Relaxed structures: Rh(111) on CaO(001) (rock salt structure)

The metal film is strained to fit the substrate, and the learned potential PET-MAD placed it. DFT then relaxed the substrate's upper half and the film's two nearest planes, with the rest of the film rigid.

The substrate's slab alone (20 Ca and 20 O atoms), relaxed in r2SCAN+rVV10:
40
Lattice="3.3798 3.3798 0 -6.7596 10.1394 0 0 0 27.3165" pbc="T T F"
O 0 -0.001 5.522
Ca 1.69 1.689 5.5
O 0 3.379 5.522
Ca -1.69 5.069 5.5
Ca 1.69 5.069 5.5
O -3.38 6.759 5.522
O 0 6.759 5.522
Ca -5.07 8.449 5.5
Ca -1.69 8.449 5.5
O -3.38 10.139 5.522
Ca 0 0 7.859
O 1.69 1.69 7.859
Ca 0 3.38 7.859
O -1.69 5.07 7.859
O 1.69 5.07 7.859
Ca -3.38 6.76 7.859
Ca 0 6.76 7.859
O -5.07 8.45 7.859
O -1.69 8.45 7.859
Ca -3.38 10.139 7.859
O 0 0 10.268
Ca 1.69 1.69 10.257
O 0 3.38 10.268
Ca -1.69 5.07 10.257
Ca 1.69 5.07 10.257
O -3.38 6.76 10.268
O 0 6.76 10.268
Ca -5.07 8.449 10.257
Ca -1.69 8.449 10.257
O -3.38 10.139 10.268
Ca 0 0 12.62
O 1.69 1.69 12.596
Ca 0 3.38 12.62
O -1.69 5.069 12.596
O 1.69 5.069 12.596
Ca -3.38 6.759 12.62
Ca 0 6.759 12.62
O -5.07 8.449 12.596
O -1.69 8.449 12.596
Ca -3.38 10.139 12.62

The strained film alone (36 Rh atoms), relaxed in r2SCAN+rVV10:
36
Lattice="3.3798 3.3798 0 -6.7596 10.1394 0 0 0 27.3165" pbc="T T F"
Rh 0.448 1.953 14.857
Rh -1.43 3.83 14.857
Rh 1.199 4.581 14.857
Rh -3.308 5.708 14.857
Rh -0.679 6.459 14.857
Rh -2.557 8.337 14.857
Rh -4.434 10.214 14.857
Rh -1.806 10.965 14.857
Rh -3.683 12.843 14.857
Rh -1.076 2.311 16.997
Rh 1.552 3.062 16.997
Rh -0.325 4.94 16.997
Rh -2.203 6.818 16.997
Rh 0.426 7.569 16.997
Rh -4.081 8.695 16.997
Rh -1.452 9.446 16.997
Rh -5.958 10.573 16.997
Rh -3.329 11.324 16.997
Rh 0.033 3.421 19.142
Rh 2.662 4.172 19.142
Rh -1.844 5.299 19.142
Rh 0.784 6.05 19.142
Rh -3.722 7.176 19.142
Rh -1.093 7.928 19.142
Rh -5.6 9.054 19.142
Rh -2.971 9.805 19.142
Rh -4.848 11.683 19.142
Rh 0.409 1.919 21.329
Rh -1.469 3.797 21.329
Rh 1.16 4.548 21.329
Rh -3.346 5.674 21.329
Rh -0.718 6.425 21.329
Rh -2.595 8.303 21.329
Rh -4.473 10.181 21.329
Rh -1.844 10.932 21.329
Rh -3.722 12.809 21.329
